Relaxed structures from a DFT study of interstitial H in amorphous Ga-Zn oxide (Ga:Zn = 1:1)

They can include metastable forms and reference structures, such as a clean host or a free molecule. Learned potentials proposed many of the starting structures, and made any amorphous part.

A periodic cell (Ga36O90Zn36), relaxed in r2SCAN:
162
Lattice="12.6629 0 0 0 12.6629 0 0 0 12.6629" pbc="T T T"
Ga 1.37 5.149 0.102
Zn 4.123 6.568 0.1
O 12.044 12.014 0.08
Ga 0.569 10.603 0.297
O 9.279 0.773 0.392
O 6.573 1.503 0.379
Zn 7.63 12.412 0.354
Zn 2.309 0.417 0.482
O 3.565 1.883 0.523
Ga 3.607 9.868 0.524
O 2.296 11.145 0.562
Ga 12.349 7.83 0.944
Ga 10.877 0.368 1.157
O 8.076 3.687 1.246
O 11.909 1.923 1.256
O 0.496 4.129 1.429
O 8.857 6.346 1.401
Ga 6.997 6.342 1.546
Ga 9.603 4.594 1.575
Ga 7.71 9.474 1.584
O 0.419 9.389 1.665
O 7.094 11.186 1.736
O 4.107 6.496 2.109
O 6.539 8.114 2.087
O 1.449 0.596 2.243
Zn 6.876 2.545 2.158
O 11.603 6.825 2.241
O 3.785 9.359 2.245
Ga 3.837 2.186 2.321
O 5.148 3.427 2.373
Ga 0.693 2.347 2.468
O 9.321 9.171 2.523
O 10.443 12.188 2.731
O 4.321 0.468 2.928
Zn 12.336 5.165 2.933
Ga 4.862 8.011 2.862
O 10.584 4.258 3.04
Zn 1.868 9.349 2.959
O 2.41 3.024 3.073
Ga 4.603 5.014 3.126
O 6.421 5.578 3.136
Zn 9.936 7.296 3.069
Zn 6.092 12.18 3.136
O 7.319 1.143 3.499
Ga 10.09 10.515 3.506
Ga 2.627 12.593 3.493
Zn 9.098 0.397 3.89
O 2.497 10.831 4.068
O 0.021 2.517 4.21
O 8.787 6.533 4.365
O 1.38 8.139 4.372
Ga 7.532 5.288 4.599
O 11.501 10.075 4.592
Zn 10.148 3.284 4.658
O 8.114 3.559 4.704
O 3.705 5.235 4.707
O 0.67 5.296 4.713
O 4.787 8.25 4.682
O 5.909 11.037 4.678
O 8.825 11.248 4.681
Zn 1.697 3.538 4.84
Zn 4.223 10.187 4.912
Ga 7.003 2.152 5.096
Zn 2.322 6.577 5.069
O 11.133 7.289 5.149
Ga 12.449 8.575 5.12
O 2.337 0.577 5.191
Zn 12.372 1.059 5.314
O 10.284 1.335 5.277
O 5.297 2.641 5.312
Ga 7.417 10.569 5.656
Ga 11.922 5.715 5.824
Zn 1.756 11.423 5.828
Zn 3.85 1.503 5.875
Ga 6.048 7.7 5.948
O 7.617 8.73 5.92
O 6.524 5.91 6.042
Zn 9.2 7.503 5.954
Zn 4.51 4.278 6.208
O 10.761 4.341 6.16
O 7.714 0.984 6.383
O 2.715 3.117 6.44
O 0.066 12.157 6.351
Zn 11.335 10.741 6.476
O 3.251 10.451 6.705
Ga 9.529 0.71 6.854
O 12.5 9.139 6.946
O 2.38 7.099 6.966
O 4.747 0.364 7.205
O 6.999 11.076 7.413
O 9.944 11.645 7.354
O 5.242 8.152 7.545
Ga 6.536 0.19 7.616
O 11.818 6.197 7.606
Zn 3.25 8.697 7.605
O 9.156 6.656 7.729
Ga 10.031 4.949 7.755
O 8.488 3.948 7.911
Zn 6.979 5.108 7.897
Ga 1.817 3.007 8.028
O 5.22 4.254 7.954
Ga 3.84 11.638 7.993
O 0.282 2.009 8.087
Zn 0.552 0.061 8.158
Ga 12.276 7.856 8.249
O 1.28 4.654 8.483
Ga 2.173 6.238 8.54
Zn 6.457 9.476 8.549
O 9.799 1.34 8.603
O 2.406 12.477 8.761
O 6.632 1.366 9.03
Zn 5.191 2.676 9.001
Zn 8.229 2.463 9.103
Zn 5.153 6.767 9.057
Zn 11.397 2.347 9.218
Zn 10.219 11.929 9.246
Ga 9.282 7.591 9.299
O 4.959 10.9 9.27
O 3.074 2.621 9.417
O 10.956 8.467 9.404
O 10.812 4.359 9.452
O 0.743 7.059 9.542
O 2.717 9.01 9.456
O 8.051 8.877 9.577
O 12.115 12.188 9.598
O 3.534 6.012 9.709
O 6.825 5.997 9.7
Zn 12.605 5.163 9.79
Ga 2.786 0.938 10.154
O 5.583 8.379 10.169
Zn 3.463 4.298 10.619
Ga 4.112 9.303 10.552
O 10.072 10.827 10.804
Ga 5.522 11.806 10.806
O 4.47 0.643 10.911
O 8.27 3.506 10.892
Ga 9.689 4.7 10.917
O 9.315 6.503 10.858
Ga 11.319 9.509 10.941
O 5.234 3.382 10.975
Zn 1.588 8.119 11.016
Zn 8.288 10.187 11.025
Zn 6.615 4.72 11.134
Ga 12.397 0.338 11.178
O 11.486 1.944 11.15
Zn 6.968 7.555 11.164
O 7.263 11.797 11.194
O 0.442 9.746 11.327
O 1.506 0.796 11.422
O 0.446 4.24 11.429
O 4.699 10.546 11.889
Ga 5.06 1.968 12.14
O 3.364 8.323 12.131
O 3.132 4.969 12.401
Zn 8.419 2.369 12.472
Ga 11.985 3.186 12.505
O 6.199 6.169 12.539
O 11.029 8.471 12.468
O 7.973 8.84 12.485
O 10.482 4.337 12.575
O 0.936 6.931 12.623
Zn 9.441 7.493 12.594

A periodic cell (Ga36HO90Zn36, charge -1), relaxed in r2SCAN:
163
Lattice="12.6629 0 0 0 12.6629 0 0 0 12.6629" pbc="T T T"
O 12.035 12.059 0.041
Zn 4.158 6.535 0.059
O 9.279 0.885 0.313
Ga 1.378 5.106 0.28
O 0.993 6.913 0.343
Ga 0.575 10.667 0.293
O 6.543 1.554 0.39
Zn 7.667 12.479 0.375
Zn 2.239 0.507 0.536
Ga 3.627 9.961 0.457
O 3.526 1.939 0.604
O 2.307 11.214 0.552
Ga 10.857 0.436 1.093
Ga 12.299 7.898 1.069
O 11.896 1.984 1.238
O 8.02 3.743 1.276
O 8.849 6.349 1.34
Ga 7.604 9.492 1.439
Ga 6.978 6.311 1.478
Ga 9.587 4.586 1.598
O 0.52 4.208 1.653
O 0.376 9.491 1.677
O 7.022 11.203 1.657
O 6.499 8.101 1.98
O 4.107 6.489 2.06
Zn 6.881 2.557 2.226
O 3.785 9.371 2.156
O 1.357 0.634 2.288
Ga 3.834 2.158 2.417
O 5.135 3.416 2.407
O 11.538 7.001 2.426
O 9.221 9.19 2.354
Ga 0.652 2.43 2.534
O 10.319 12.245 2.603
Ga 4.848 8.019 2.809
Zn 1.899 9.368 2.888
O 4.237 0.414 2.965
Zn 12.292 5.307 3.038
Zn 9.744 7.348 2.99
O 2.402 3.004 3.134
O 10.585 4.297 3.055
Ga 4.603 5.025 3.113
O 6.419 5.602 3.104
Zn 6.049 12.188 3.109
Ga 9.983 10.556 3.299
O 7.251 1.12 3.515
Ga 2.516 12.585 3.558
Zn 9.085 0.463 3.894
O 2.416 10.819 4.084
O 1.353 8.106 4.229
O 12.597 2.601 4.277
O 8.812 6.443 4.338
O 11.418 10.077 4.3
O 5.933 10.921 4.543
Ga 7.545 5.204 4.553
O 4.778 8.215 4.629
O 8.83 11.254 4.584
Zn 10.502 3.233 4.698
O 8.102 3.495 4.705
O 3.666 5.207 4.672
Zn 1.791 3.721 4.827
O 0.685 5.377 4.761
Ga 12.364 8.584 4.852
Zn 4.216 10.236 4.901
Zn 2.341 6.65 5.081
O 2.243 0.696 5.175
Ga 6.979 2.111 5.17
O 10.132 1.39 5.268
O 5.249 2.588 5.335
O 11.124 7.313 5.266
Zn 0.327 1.177 5.445
Ga 7.447 10.512 5.533
O 7.683 8.661 5.731
Ga 6.102 7.664 5.839
Zn 9.237 7.455 5.91
Zn 1.485 10.824 5.891
Zn 3.825 1.42 5.96
O 6.541 5.864 5.994
Ga 12.067 5.878 6.012
Zn 11.255 10.913 6.115
Zn 4.461 4.236 6.195
O 10.95 4.437 6.298
O 0.12 12.156 6.303
O 7.586 0.916 6.47
O 2.685 3.133 6.458
O 12.651 9.453 6.503
O 3.248 10.348 6.601
Ga 9.432 0.721 6.828
O 2.725 6.954 6.969
O 4.633 0.122 7.128
O 7.133 10.969 7.28
O 9.97 11.665 7.261
O 0.042 6.684 7.505
O 5.42 8.131 7.478
Zn 3.448 8.607 7.498
Ga 9.9 4.776 7.748
O 9.426 6.592 7.694
Ga 6.378 12.633 7.702
Zn 6.888 5.045 7.832
O 8.372 3.84 7.861
O 0.287 1.946 7.954
Ga 1.8 2.989 8.043
O 5.156 4.207 7.955
Ga 3.76 11.366 8.126
Zn 0.616 12.635 8.106
Ga 0.001 8.409 8.167
Ga 1.937 6.261 8.487
Zn 6.554 9.486 8.489
O 9.771 1.349 8.572
O 1.236 4.566 8.666
H 1.037 9.324 8.838
O 2.422 12.451 8.805
O 6.536 1.289 9.05
Zn 5.143 2.629 9.006
Zn 5.116 6.747 8.957
Zn 8.144 2.345 9.094
Zn 11.409 2.299 9.102
O 3.224 9.702 9.113
O 5.415 11.256 9.102
Zn 10.296 11.814 9.133
Ga 9.484 7.611 9.216
O 11.098 8.534 9.266
O 3.066 2.584 9.413
O 10.817 4.385 9.414
O 8.148 8.809 9.516
O 6.803 5.965 9.608
O 3.466 6.102 9.597
O 12.146 12.189 9.556
O 0.818 6.939 9.899
Zn 12.599 5.203 9.979
O 5.626 8.377 10.088
Ga 2.81 0.907 10.178
Zn 3.397 4.392 10.506
Ga 4.165 9.253 10.564
O 10.154 10.769 10.744
O 8.225 3.525 10.833
O 9.343 6.522 10.79
Ga 5.628 11.896 10.797
Ga 9.653 4.705 10.871
Ga 11.427 9.461 10.877
Zn 8.344 10.188 10.945
O 4.45 0.635 11.027
O 5.155 3.403 10.975
Zn 7.073 7.514 10.98
Ga 12.41 0.35 11.124
O 11.484 1.948 11.055
Zn 6.549 4.714 11.052
O 7.357 11.802 11.246
O 1.499 0.832 11.434
Zn 1.494 7.911 11.357
O 0.525 9.706 11.383
O 0.411 4.246 11.602
O 4.75 10.558 11.806
O 3.337 8.364 12.047
Ga 4.997 2.026 12.193
O 3.081 5.014 12.329
Ga 11.889 3.141 12.447
O 11.096 8.382 12.395
O 7.963 8.828 12.377
Zn 8.323 2.453 12.461
O 6.191 6.163 12.464
Zn 9.44 7.519 12.54
O 10.405 4.308 12.552

A periodic cell (Ga36HO90Zn36, charge -1), relaxed in HSE06:
163
Lattice="12.6629 0 0 0 12.6629 0 0 0 12.6629" pbc="T T T"
O 12.038 12.061 0.042
Zn 4.154 6.53 0.067
O 9.287 0.871 0.301
Ga 1.366 5.111 0.275
O 0.982 6.914 0.336
Ga 0.567 10.664 0.292
O 6.546 1.558 0.388
Ga 3.612 9.952 0.449
Zn 7.661 12.482 0.366
Zn 2.252 0.499 0.531
O 2.297 11.203 0.549
O 3.542 1.931 0.599
Ga 10.858 0.434 1.091
Ga 12.293 7.899 1.063
O 11.897 1.98 1.237
O 8.039 3.723 1.287
O 8.842 6.342 1.341
Ga 7.611 9.495 1.442
Ga 6.975 6.326 1.48
O 0.521 4.203 1.645
Ga 9.587 4.585 1.602
O 0.373 9.487 1.67
O 7.028 11.201 1.655
O 6.501 8.109 1.982
O 4.121 6.493 2.066
O 3.775 9.356 2.142
Zn 6.871 2.566 2.229
O 1.368 0.637 2.28
Ga 3.828 2.16 2.408
O 5.124 3.419 2.42
O 11.533 6.993 2.409
O 9.222 9.198 2.36
Ga 0.652 2.425 2.53
O 10.319 12.243 2.599
Ga 4.851 8.026 2.807
Zn 1.892 9.365 2.89
O 4.234 0.417 2.95
Zn 12.291 5.305 3.029
Zn 9.744 7.35 2.985
O 2.397 3 3.123
O 10.583 4.297 3.055
Ga 4.607 5.031 3.118
O 6.421 5.6 3.096
Zn 6.054 12.191 3.108
Ga 9.985 10.562 3.304
O 7.252 1.126 3.517
Ga 2.522 12.582 3.543
Zn 9.084 0.461 3.895
O 2.422 10.82 4.076
O 1.339 8.11 4.236
O 12.603 2.588 4.272
O 8.803 6.458 4.336
O 11.414 10.078 4.306
Ga 7.542 5.217 4.551
O 4.798 8.228 4.621
O 5.935 10.938 4.555
O 8.825 11.253 4.58
Zn 10.531 3.231 4.703
O 8.073 3.507 4.705
O 3.664 5.208 4.671
Zn 1.794 3.721 4.816
O 0.676 5.374 4.764
Ga 12.355 8.588 4.864
Zn 4.221 10.239 4.902
Zn 2.323 6.645 5.092
O 2.254 0.693 5.154
Ga 6.978 2.112 5.168
O 10.119 1.397 5.268
O 5.247 2.571 5.334
O 11.122 7.314 5.265
Zn 0.352 1.166 5.439
Ga 7.447 10.522 5.537
O 7.68 8.674 5.745
Ga 6.107 7.675 5.842
Zn 9.23 7.452 5.916
Zn 1.49 10.811 5.885
Zn 3.826 1.407 5.96
O 6.552 5.883 5.993
Ga 12.06 5.882 6.011
Zn 11.273 10.921 6.122
Zn 4.454 4.208 6.19
O 10.947 4.445 6.303
O 0.143 12.153 6.312
O 7.587 0.924 6.47
O 2.674 3.122 6.456
O 12.648 9.448 6.509
O 3.254 10.356 6.602
Ga 9.429 0.722 6.825
O 2.702 6.973 6.975
O 4.634 0.122 7.139
O 7.135 10.982 7.282
O 9.978 11.675 7.257
O 0.031 6.677 7.504
O 5.416 8.136 7.476
Zn 3.45 8.617 7.498
O 9.429 6.593 7.701
Ga 6.379 12.641 7.697
Ga 9.904 4.78 7.754
Zn 6.89 5.041 7.826
O 8.38 3.848 7.872
O 5.166 4.197 7.942
O 0.298 1.949 7.971
Ga 1.804 2.99 8.047
Ga 3.762 11.366 8.129
Zn 0.624 12.641 8.12
Ga 12.657 8.392 8.174
Ga 1.947 6.26 8.492
Zn 6.556 9.489 8.485
O 9.773 1.349 8.566
O 1.249 4.568 8.663
H 1.025 9.321 8.842
O 2.432 12.451 8.812
O 6.54 1.292 9.039
Zn 5.142 2.631 9.01
Zn 5.121 6.755 8.962
Zn 8.15 2.346 9.093
Zn 11.411 2.288 9.111
O 3.221 9.705 9.114
O 5.41 11.247 9.102
Zn 10.303 11.832 9.133
Ga 9.477 7.604 9.224
O 11.093 8.515 9.277
O 3.066 2.58 9.413
O 10.814 4.389 9.417
O 8.143 8.801 9.521
O 6.796 5.963 9.609
O 3.474 6.092 9.586
O 12.145 12.211 9.566
O 0.828 6.94 9.887
Zn 12.606 5.202 9.967
O 5.618 8.383 10.091
Ga 2.817 0.907 10.178
Zn 3.401 4.393 10.512
Ga 4.16 9.258 10.559
O 10.153 10.757 10.727
O 8.232 3.525 10.841
O 9.338 6.512 10.791
Ga 5.619 11.884 10.793
Ga 9.657 4.7 10.874
Ga 11.418 9.453 10.877
O 4.459 0.635 11.02
O 5.157 3.404 10.98
Zn 7.063 7.517 10.977
Zn 8.348 10.181 10.953
Ga 12.42 0.358 11.134
O 11.499 1.952 11.064
Zn 6.557 4.713 11.055
O 7.341 11.785 11.249
O 1.509 0.825 11.431
Zn 1.482 7.917 11.354
O 0.508 9.705 11.387
O 0.394 4.258 11.605
O 4.728 10.562 11.802
O 3.332 8.367 12.037
Ga 5.006 2.02 12.185
O 3.067 5.021 12.33
O 11.09 8.378 12.395
O 7.965 8.824 12.385
Zn 8.334 2.449 12.471
Ga 11.888 3.145 12.455
O 6.193 6.164 12.471
Zn 9.437 7.51 12.538
O 10.401 4.303 12.555

A periodic cell (Ga36HO90Zn36, charge +1), relaxed in r2SCAN:
163
Lattice="12.6629 0 0 0 12.6629 0 0 0 12.6629" pbc="T T T"
O 0.928 6.97 0.017
Ga 1.359 5.186 0.119
Zn 4.165 6.548 0.102
O 12.027 12.033 0.083
O 6.562 1.529 0.332
Ga 0.572 10.647 0.316
Zn 7.628 12.43 0.332
O 9.27 0.801 0.391
Zn 2.326 0.427 0.482
O 3.552 1.92 0.51
Ga 3.609 9.849 0.487
O 2.319 11.149 0.521
Ga 12.335 7.873 0.986
Ga 10.861 0.385 1.163
O 8.055 3.71 1.245
O 11.902 1.935 1.275
O 0.518 4.141 1.445
O 8.862 6.355 1.397
Ga 7.001 6.331 1.518
Ga 9.588 4.596 1.589
Ga 7.695 9.49 1.557
O 0.409 9.439 1.683
O 7.085 11.202 1.712
O 6.538 8.109 2.043
Zn 6.88 2.523 2.135
O 4.134 6.469 2.078
O 1.449 0.582 2.239
O 3.76 9.323 2.206
Ga 3.849 2.184 2.308
O 11.591 6.876 2.286
O 5.163 3.42 2.364
Ga 0.697 2.338 2.473
O 9.302 9.196 2.508
O 10.44 12.21 2.736
Ga 4.868 8.005 2.828
O 4.334 0.474 2.921
Zn 12.332 5.192 2.904
O 10.585 4.279 3.046
Zn 9.891 7.325 3.04
Zn 1.868 9.368 2.964
O 2.416 2.997 3.069
Ga 4.641 5.004 3.117
O 6.45 5.584 3.129
Zn 6.106 12.184 3.137
O 7.321 1.164 3.507
Ga 10.086 10.531 3.495
Ga 2.64 12.605 3.494
Zn 9.109 0.426 3.905
O 2.53 10.841 4.061
O 0.006 2.532 4.208
O 8.828 6.531 4.381
O 1.389 8.173 4.401
O 0.696 5.308 4.635
Ga 7.564 5.291 4.588
O 4.829 8.247 4.646
O 11.487 10.079 4.591
Zn 10.215 3.311 4.679
O 8.16 3.573 4.742
O 3.709 5.228 4.662
O 5.938 11.026 4.672
O 8.843 11.273 4.684
Zn 1.695 3.561 4.803
Zn 4.248 10.183 4.904
Zn 2.345 6.593 5.004
Ga 7.014 2.181 5.101
O 2.349 0.588 5.195
O 11.164 7.311 5.248
Ga 12.46 8.61 5.151
Zn 12.394 1.079 5.327
O 10.293 1.373 5.297
O 5.311 2.676 5.37
Ga 7.447 10.575 5.653
Ga 12.008 5.75 5.81
Zn 1.774 11.416 5.821
Zn 3.853 1.527 5.868
Ga 6.101 7.714 5.899
O 7.681 8.732 5.919
O 6.564 5.919 6.042
Zn 9.256 7.517 5.958
Zn 4.443 4.317 6.207
O 10.85 4.393 6.231
O 0.085 12.168 6.336
O 7.707 0.993 6.381
O 2.665 3.169 6.437
Zn 11.324 10.791 6.449
O 3.266 10.417 6.687
Ga 9.52 0.74 6.86
O 2.719 6.968 6.9
O 12.53 9.229 6.966
O 4.727 0.345 7.191
O 12.647 6.302 7.437
O 7.017 11.084 7.408
O 9.94 11.677 7.352
O 5.322 8.203 7.497
Ga 6.52 0.189 7.593
Zn 3.312 8.663 7.594
Ga 9.909 4.801 7.744
O 9.506 6.636 7.731
Zn 6.879 5.014 7.847
O 8.382 3.856 7.859
O 0.253 2.02 8.035
Ga 1.809 2.963 8.029
O 5.083 4.301 7.989
Ga 3.842 11.604 7.977
Zn 0.552 0.052 8.146
Ga 1.9 6.218 8.302
Ga 12.341 7.942 8.263
Zn 6.509 9.49 8.528
O 9.787 1.375 8.609
O 2.385 12.379 8.77
O 1.534 4.537 8.908
Zn 5.247 6.791 8.907
O 6.587 1.354 9.022
Zn 5.147 2.653 8.967
Zn 11.41 2.325 9.229
Zn 8.195 2.408 9.155
Zn 10.215 11.933 9.239
O 3.1 2.478 9.345
Ga 9.336 7.564 9.306
O 4.971 10.887 9.27
O 10.821 4.413 9.41
O 10.999 8.459 9.413
O 2.737 8.99 9.43
O 6.856 5.968 9.621
O 3.514 6.123 9.564
O 0.763 7.082 9.619
O 8.075 8.83 9.558
O 12.095 12.252 9.592
Zn 12.608 5.199 9.891
O 5.577 8.329 10.137
Ga 2.788 0.839 10.154
H 3.307 6.737 10.282
Zn 3.271 4.237 10.457
Ga 4.145 9.331 10.504
O 10.071 10.823 10.784
Ga 5.544 11.804 10.809
O 4.46 0.608 10.943
O 5.15 3.41 10.923
O 8.262 3.518 10.867
Ga 9.689 4.701 10.917
O 9.312 6.501 10.868
Ga 11.324 9.526 10.955
Zn 8.293 10.174 11.006
Zn 6.562 4.712 11.069
Zn 6.983 7.549 11.137
Zn 1.554 8.186 11.07
Ga 12.39 0.36 11.19
O 11.482 1.97 11.157
O 7.289 11.798 11.169
O 0.441 9.798 11.335
O 1.504 0.795 11.422
O 0.404 4.258 11.487
O 4.744 10.511 11.881
Ga 5.035 1.999 12.106
O 3.37 8.3 12.074
O 3.072 5.084 12.185
Zn 8.408 2.396 12.467
Ga 11.966 3.191 12.539
O 6.211 6.157 12.501
O 11.033 8.485 12.472
O 7.973 8.841 12.462
O 10.457 4.334 12.581
Zn 9.445 7.507 12.597

A periodic cell (Ga36HO90Zn36, charge +1), relaxed in HSE06:
163
Lattice="12.6629 0 0 0 12.6629 0 0 0 12.6629" pbc="T T T"
O 0.931 6.977 0.033
Ga 1.348 5.194 0.117
Zn 4.16 6.537 0.11
O 12.032 12.038 0.082
O 6.565 1.531 0.329
Ga 0.565 10.646 0.316
Zn 7.63 12.433 0.325
O 9.282 0.791 0.377
Zn 2.342 0.419 0.475
O 3.57 1.914 0.503
Ga 3.594 9.84 0.48
O 2.31 11.137 0.518
Ga 12.333 7.874 0.992
Ga 10.865 0.385 1.161
O 11.909 1.931 1.272
O 8.069 3.692 1.258
O 0.512 4.142 1.438
O 8.855 6.347 1.396
Ga 6.997 6.344 1.518
Ga 9.586 4.594 1.593
Ga 7.698 9.492 1.554
O 0.404 9.44 1.679
O 7.089 11.2 1.706
O 6.54 8.116 2.043
Zn 6.867 2.527 2.133
O 4.153 6.473 2.082
O 1.467 0.587 2.229
O 3.752 9.308 2.192
Ga 3.844 2.189 2.298
O 11.588 6.877 2.288
O 5.154 3.423 2.377
Ga 0.702 2.33 2.468
O 9.301 9.205 2.505
O 10.44 12.209 2.732
Ga 4.871 8.013 2.825
O 4.336 0.48 2.902
Zn 12.326 5.189 2.907
O 10.579 4.276 3.048
Zn 9.881 7.329 3.028
Zn 1.862 9.365 2.968
O 2.412 3 3.054
Ga 4.646 5.01 3.123
O 6.456 5.581 3.122
Zn 6.109 12.187 3.133
O 7.324 1.172 3.512
Ga 10.086 10.535 3.493
Ga 2.652 12.605 3.48
Zn 9.107 0.42 3.907
O 2.54 10.845 4.047
O 0.021 2.51 4.198
O 8.831 6.533 4.379
O 1.372 8.169 4.4
O 0.685 5.298 4.65
Ga 7.561 5.305 4.585
O 4.848 8.261 4.637
O 11.477 10.069 4.591
Zn 10.184 3.334 4.693
O 3.716 5.239 4.663
O 5.941 11.038 4.673
O 8.841 11.269 4.679
Zn 1.686 3.541 4.797
O 8.143 3.586 4.753
Zn 4.254 10.189 4.906
Zn 2.325 6.583 5.013
Ga 7.016 2.181 5.103
O 2.373 0.584 5.175
Ga 12.449 8.603 5.155
Zn 12.354 1.069 5.315
O 10.281 1.379 5.301
O 11.167 7.302 5.269
O 5.316 2.666 5.372
Ga 7.446 10.579 5.65
Ga 12.006 5.745 5.826
Zn 1.79 11.432 5.804
Zn 3.86 1.518 5.876
Ga 6.102 7.724 5.9
O 7.678 8.74 5.919
O 6.576 5.938 6.039
Zn 9.25 7.51 5.963
Zn 4.436 4.297 6.2
O 10.844 4.396 6.243
O 0.098 12.173 6.334
O 7.709 0.997 6.383
O 2.66 3.159 6.437
Zn 11.341 10.793 6.448
O 3.27 10.427 6.687
Ga 9.515 0.738 6.863
O 2.686 6.984 6.907
O 12.517 9.213 6.969
O 4.733 0.339 7.198
O 9.955 11.685 7.348
O 7.024 11.092 7.402
O 12.63 6.285 7.46
O 5.319 8.206 7.493
Ga 6.522 0.193 7.591
Zn 3.307 8.672 7.592
O 9.498 6.633 7.739
Ga 9.908 4.804 7.755
Zn 6.879 5.016 7.841
O 8.384 3.866 7.869
Ga 1.818 2.969 8.034
O 5.089 4.299 7.979
Ga 3.846 11.604 7.98
Zn 0.56 0.064 8.148
O 0.268 2.029 8.053
Ga 1.902 6.224 8.315
Ga 12.334 7.931 8.264
Zn 6.511 9.493 8.52
O 9.789 1.378 8.603
O 2.395 12.386 8.768
O 1.547 4.541 8.909
Zn 5.244 6.805 8.914
O 6.593 1.36 9.011
Zn 5.15 2.658 8.97
Zn 11.413 2.313 9.236
Zn 8.201 2.412 9.154
Zn 10.232 11.935 9.236
O 3.102 2.478 9.349
Ga 9.333 7.558 9.311
O 4.973 10.888 9.267
O 10.816 4.415 9.414
O 10.999 8.436 9.423
O 2.741 8.992 9.432
O 6.843 5.968 9.62
O 3.513 6.131 9.566
O 0.766 7.088 9.615
O 8.075 8.822 9.555
O 12.099 12.283 9.597
Zn 12.61 5.194 9.875
O 5.578 8.34 10.139
Ga 2.798 0.84 10.151
H 3.304 6.742 10.28
Zn 3.28 4.241 10.463
Ga 4.142 9.325 10.505
O 10.075 10.802 10.767
Ga 5.536 11.791 10.809
O 4.469 0.604 10.937
O 5.153 3.409 10.928
O 8.269 3.517 10.872
Ga 9.692 4.697 10.921
O 9.303 6.491 10.867
Ga 11.319 9.507 10.959
Zn 8.296 10.165 11.003
Zn 6.569 4.711 11.069
Zn 6.977 7.544 11.133
Zn 1.548 8.19 11.071
Ga 12.405 0.369 11.199
O 11.505 1.977 11.166
O 7.274 11.778 11.176
O 0.427 9.794 11.34
O 1.519 0.786 11.418
O 0.382 4.282 11.492
O 4.716 10.513 11.873
Ga 5.045 1.992 12.098
O 3.37 8.295 12.067
O 3.058 5.086 12.187
Zn 8.415 2.395 12.478
Ga 11.967 3.2 12.548
O 6.213 6.157 12.506
O 11.033 8.469 12.473
O 7.975 8.836 12.464
O 10.449 4.327 12.586
Zn 9.441 7.498 12.593
